Relaxed point defects in Ti5Br10Hg3 (Cm)

Each is one defect in a periodic cell, named by the atoms that it adds and removes. Nearby atoms may have rearranged, and its site needn't be the most stable one. Unless it was free, the lattice is the bulk crystal's, which may come from another functional.

Br in place of one Ti atom (Br31Hg9Ti14, charge +1), relaxed in r2SCAN+rVV10:
54
Lattice="8.9026 8.5796 -0.0001 8.9026 -8.5796 -0.0001 7.914 0 -9.6577" pbc="T T T"
Ti 25.541 -0.04 -9.655
Br 17.642 -5.137 -9.584
Ti 19.822 -3.806 -9.631
Ti 10.914 2.122 -9.65
Br 12.834 -5.133 -8.018
Br 18.707 -1.846 -8.031
Br 12.724 -1.618 -7.973
Br 21.636 -0.091 -7.987
Br 9.807 0.144 -8.035
Br 12.967 1.675 -8.037
Br 18.775 1.718 -7.959
Br 15.859 3.438 -7.967
Br 12.981 5.205 -8.022
Br 18.78 5.157 -7.95
Br 15.619 -6.996 -7.936
Br 15.622 -3.286 -7.948
Br 15.846 0.045 -7.942
Br 15.85 6.825 -7.931
Br 10.576 3.448 -7.185
Hg 11.92 -7.088 -4.95
Hg 11.782 0.064 -4.853
Hg 8.922 -1.656 -4.845
Hg 14.764 -1.644 -4.839
Hg 5.907 -0.106 -4.838
Hg 17.779 -0.033 -4.832
Hg 8.806 1.669 -4.846
Hg 14.772 1.677 -4.813
Hg 11.763 6.784 -4.85
Br 11.488 -5.111 -2.373
Br 7.72 -3.294 -1.724
Br 16.842 -1.746 -1.74
Br 4.81 -1.613 -1.692
Br 13.718 -0.081 -1.69
Br 7.931 0.044 -1.733
Br 16.63 1.601 -1.701
Br 10.864 1.717 -1.716
Br 7.939 3.442 -1.705
Br 13.822 3.444 -1.654
Br 10.864 5.16 -1.717
Br 13.949 -3.375 -1.636
Br 10.801 -1.842 -1.616
Br 1.889 0.149 -1.617
Br 5.043 1.682 -1.647
Ti 5.823 -3.252 -0.01
Ti 2.845 -1.698 0
Ti 8.731 -1.669 -0.005
Ti 14.945 -1.676 -0.009
Ti 6.027 -0.031 -0.008
Ti 11.749 -0.008 -0.002
Ti 14.722 1.563 0
Ti 8.914 1.719 -0.011
Ti 5.991 3.442 -0.007
Ti 11.827 3.44 -0.007
Ti 8.921 5.158 -0.007

Br in place of one Ti atom (Br31Hg9Ti14, charge -1), relaxed in r2SCAN+rVV10:
54
Lattice="8.9026 8.5796 -0.0001 8.9026 -8.5796 -0.0001 7.914 0 -9.6577" pbc="T T T"
Br 18.735 -5.141 -8.191
Br 15.698 -6.931 -8.064
Br 12.818 -5.145 -8.061
Br 15.702 -3.367 -8.066
Br 18.69 -1.777 -8.097
Br 9.799 0.058 -8.095
Br 12.815 1.729 -8.062
Br 15.766 3.433 -8.061
Br 12.818 5.14 -8.056
Br 12.742 -1.66 -8.03
Br 21.646 -0.063 -8.046
Br 15.747 0.047 -8.045
Br 18.73 1.709 -8.038
Br 18.736 5.15 -8.027
Br 15.744 6.812 -8.042
Hg 5.881 -0.062 -4.95
Hg 8.948 1.773 -4.953
Hg 11.821 -7.043 -4.919
Hg 8.801 -1.668 -4.909
Hg 14.786 -1.627 -4.94
Hg 17.681 0.035 -4.905
Hg 11.767 0.065 -4.923
Hg 14.7 1.746 -4.896
Br 11.87 3.505 -4.912
Hg 11.719 6.773 -4.913
Br 10.892 -5.143 -1.828
Br 13.831 -3.429 -1.844
Br 10.779 -1.754 -1.758
Br 16.754 -1.754 -1.797
Br 4.832 -1.676 -1.792
Br 7.843 0.041 -1.796
Br 13.733 -0.038 -1.792
Br 4.931 1.715 -1.829
Br 10.829 1.717 -1.772
Br 7.871 3.435 -1.785
Br 10.827 5.147 -1.769
Br 7.797 -3.38 -1.733
Br 1.878 0.037 -1.747
Br 16.707 1.674 -1.714
Br 13.814 3.434 -1.72
Ti 11.915 -3.495 -0.13
Ti 5.833 -3.31 -0.073
Ti 2.876 -1.706 -0.08
Ti 8.727 -1.658 -0.087
Ti 14.765 -1.741 -0.102
Ti 17.634 -0.056 -0.074
Ti 5.862 0.014 -0.095
Ti 11.774 -0.018 -0.083
Ti 14.736 1.599 -0.075
Ti 8.857 1.712 -0.09
Ti 2.998 1.781 -0.126
Ti 5.851 3.44 -0.107
Ti 11.806 3.432 -0.075
Ti 8.864 5.147 -0.085

Br in place of one Ti atom (Br31Hg9Ti14, charge -3), loosely relaxed in r2SCAN+rVV10:
54
Lattice="8.9026 8.5796 -0.0001 8.9026 -8.5796 -0.0001 7.914 0 -9.6577" pbc="T T T"
Ti 22.641 -1.872 -9.657
Ti 19.803 3.466 -9.656
Ti 16.574 5.28 -9.642
Br 17.34 7.66 -9.637
Br 15.799 -6.892 -7.956
Br 18.747 -5.172 -8.003
Br 12.921 -1.728 -7.996
Br 15.864 -0.012 -7.957
Br 21.734 0.005 -8.017
Br 13.004 1.775 -7.953
Br 18.797 1.752 -7.956
Br 15.865 3.407 -7.973
Br 18.786 5.213 -7.964
Br 12.842 -5.105 -7.936
Br 15.834 -3.434 -7.921
Br 18.768 -1.709 -7.947
Br 12.699 5.068 -7.947
Br 10.313 0.174 -7.614
Br 15.442 6.592 -7.554
Hg 11.979 -6.851 -4.929
Hg 14.696 -1.663 -4.86
Hg 8.844 -1.64 -4.909
Hg 8.835 1.654 -4.86
Hg 11.924 6.921 -4.878
Hg 5.924 0.043 -4.844
Hg 14.922 1.61 -4.767
Hg 17.831 -0.028 -4.694
Hg 11.915 0.057 -4.693
Br 16.46 -1.979 -2.069
Br 2.395 0.163 -2.051
Br 10.826 -5.171 -1.672
Br 13.691 -3.501 -1.733
Br 7.917 -3.435 -1.747
Br 5.016 -1.726 -1.677
Br 10.857 -1.703 -1.716
Br 7.948 -0.011 -1.705
Br 16.805 1.667 -1.666
Br 5.098 1.776 -1.718
Br 10.887 1.757 -1.698
Br 7.954 3.417 -1.675
Br 13.826 3.467 -1.738
Br 10.857 5.216 -1.688
Br 13.821 0.005 -1.639
Ti 8.82 -5.132 -0.003
Ti 5.988 -3.464 -0.006
Ti 11.793 -3.449 -0.007
Ti 8.892 -1.75 -0.002
Ti 3.01 -1.46 -0.002
Ti 5.988 0.026 -0.002
Ti 11.829 0.021 0.001
Ti 3.136 1.738 -0.012
Ti 8.92 1.694 -0.003
Ti 14.806 1.797 -0.001
Ti 5.95 3.468 -0.004

Br in place of one Ti atom (Br31Hg9Ti14, charge -5), relaxed in r2SCAN+rVV10:
54
Lattice="8.9026 8.5796 -0.0001 8.9026 -8.5796 -0.0001 7.914 0 -9.6577" pbc="T T T"
Ti 22.665 -1.851 -9.651
Ti 13.967 3.529 -9.656
Ti 16.578 5.231 -9.632
Br 17.326 7.738 -9.622
Br 18.767 -5.192 -8.029
Br 12.895 -1.755 -8.017
Br 15.837 -0.011 -7.967
Br 21.731 0 -8.009
Br 18.798 1.745 -7.959
Br 12.977 1.801 -7.957
Br 12.707 5.083 -7.962
Br 18.798 5.215 -7.973
Br 15.796 -6.869 -7.935
Br 12.855 -5.135 -7.913
Br 15.832 -3.437 -7.888
Br 18.747 -1.705 -7.929
Br 15.879 3.404 -7.904
Br 15.452 6.594 -7.479
Br 10.302 0.17 -7.404
Hg 12.009 -6.787 -4.956
Hg 14.711 -1.702 -4.867
Hg 8.85 -1.645 -4.86
Hg 11.978 6.884 -4.931
Hg 17.817 -0.038 -4.76
Hg 5.91 0.064 -4.817
Hg 14.932 1.579 -4.778
Hg 8.765 1.706 -4.825
Hg 11.968 -0.015 -4.64
Br 2.382 0.133 -2.241
Br 16.486 -1.975 -2.119
Br 7.919 -3.438 -1.794
Br 13.838 3.428 -1.787
Br 10.853 -5.196 -1.655
Br 13.703 -3.482 -1.721
Br 4.994 -1.755 -1.677
Br 10.839 -1.7 -1.733
Br 7.925 -0.006 -1.699
Br 10.886 1.75 -1.698
Br 16.806 1.689 -1.698
Br 5.068 1.811 -1.714
Br 7.968 3.42 -1.722
Br 10.875 5.226 -1.665
Br 13.827 -0.008 -1.644
Ti 8.8 -5.101 -0.009
Ti 6.018 -3.557 -0.018
Ti 11.787 -3.39 -0.009
Ti 8.874 -1.772 -0.004
Ti 2.966 -1.176 0
Ti 5.949 0.043 -0.009
Ti 11.824 0.002 0
Ti 3.044 1.5 -0.009
Ti 8.896 1.724 0
Ti 14.809 1.794 -0.007
Ti 11.949 3.439 -0.002

Br in place of one Ti atom (Br31Hg9Ti14, charge -2, atomic moments summing to 0.7 μB), loosely relaxed in r2SCAN+rVV10:
54
Lattice="8.9026 8.5796 -0.0001 8.9026 -8.5796 -0.0001 7.914 0 -9.6577" pbc="T T T"
Ti 22.687 -1.898 -9.654
Ti 19.764 -0.016 -9.655
Ti 19.766 3.485 -9.655
Ti 16.566 5.349 -9.639
Br 17.298 7.72 -9.636
Br 15.788 -6.867 -7.978
Br 18.742 -5.183 -7.991
Br 12.844 -5.118 -7.954
Br 12.904 -1.75 -7.985
Br 21.742 0.002 -7.996
Br 18.801 1.729 -7.953
Br 15.894 3.408 -7.959
Br 12.693 5.043 -7.956
Br 15.85 -3.424 -7.912
Br 18.755 -1.709 -7.933
Br 15.854 -0.008 -7.93
Br 13.03 1.762 -7.934
Br 18.783 5.222 -7.949
Br 10.321 0.176 -7.537
Br 15.427 6.561 -7.462
Hg 11.977 -6.808 -4.92
Hg 14.664 -1.655 -4.907
Hg 8.875 -1.63 -4.885
Hg 11.946 6.894 -4.906
Hg 5.908 0.065 -4.822
Hg 14.934 1.621 -4.774
Hg 8.825 1.684 -4.818
Hg 17.851 -0.026 -4.738
Hg 11.913 0.073 -4.675
Br 16.454 -2.009 -2.156
Br 2.407 0.159 -2.124
Br 7.933 -3.424 -1.758
Br 10.825 -5.185 -1.69
Br 13.687 -3.525 -1.728
Br 5.001 -1.748 -1.693
Br 10.846 -1.702 -1.729
Br 7.938 -0.005 -1.727
Br 13.83 -0.002 -1.66
Br 10.892 1.734 -1.693
Br 16.789 1.7 -1.666
Br 5.122 1.765 -1.729
Br 7.983 3.418 -1.681
Br 13.823 3.452 -1.727
Br 10.856 5.226 -1.693
Ti 8.81 -5.141 -0.006
Ti 6.005 -3.45 -0.01
Ti 11.747 -3.429 -0.01
Ti 8.876 -1.705 -0.002
Ti 2.942 -1.386 -0.001
Ti 5.975 -0.002 -0.001
Ti 3.159 1.663 -0.009
Ti 8.909 1.67 0.001
Ti 14.836 1.77 -0.004
Ti 6.002 3.458 -0.002

Br in place of one Ti atom (Br31Hg9Ti14, charge -4, atomic moments summing to 1 μB), loosely relaxed in r2SCAN+rVV10:
54
Lattice="8.9026 8.5796 -0.0001 8.9026 -8.5796 -0.0001 7.914 0 -9.6577" pbc="T T T"
Ti 10.819 -1.289 -9.656
Ti 19.724 0.005 -9.656
Ti 22.699 -1.917 -9.648
Ti 16.526 5.386 -9.636
Br 17.261 7.789 -9.63
Br 18.753 -5.219 -7.995
Br 12.888 -1.758 -8.012
Br 21.753 -0.004 -7.999
Br 15.904 3.398 -7.959
Br 18.757 5.245 -7.972
Br 15.761 -6.844 -7.913
Br 12.827 -5.069 -7.904
Br 18.787 -1.74 -7.918
Br 15.853 -0.049 -7.927
Br 18.798 1.72 -7.902
Br 13.027 1.766 -7.914
Br 12.713 5.034 -7.925
Br 15.859 -3.422 -7.841
Br 10.319 0.17 -7.498
Br 15.447 6.565 -7.435
Hg 12.014 -6.792 -4.926
Hg 14.671 -1.687 -4.902
Hg 8.867 -1.617 -4.884
Hg 11.969 6.884 -4.902
Hg 5.908 0.064 -4.822
Hg 14.933 1.598 -4.775
Hg 8.771 1.704 -4.833
Hg 17.841 -0.051 -4.739
Hg 11.949 0.031 -4.668
Br 16.476 -2.001 -2.171
Br 2.399 0.149 -2.154
Br 13.71 -3.531 -1.754
Br 7.94 -3.423 -1.833
Br 5.119 1.773 -1.756
Br 13.807 3.496 -1.789
Br 10.837 -5.221 -1.686
Br 4.983 -1.758 -1.667
Br 10.876 -1.735 -1.745
Br 7.937 -0.045 -1.734
Br 13.844 -0.011 -1.651
Br 10.886 1.725 -1.748
Br 16.767 1.719 -1.727
Br 7.991 3.411 -1.68
Br 10.832 5.255 -1.668
Ti 8.764 -5.089 -0.006
Ti 6.11 -3.504 -0.01
Ti 11.779 -3.467 -0.009
Ti 8.91 -1.756 -0.004
Ti 5.958 0.03 -0.005
Ti 8.914 1.635 0
Ti 3.18 1.668 -0.011
Ti 14.789 1.875 -0.005
Ti 11.854 3.435 -0.001
Ti 5.987 3.472 -0.002
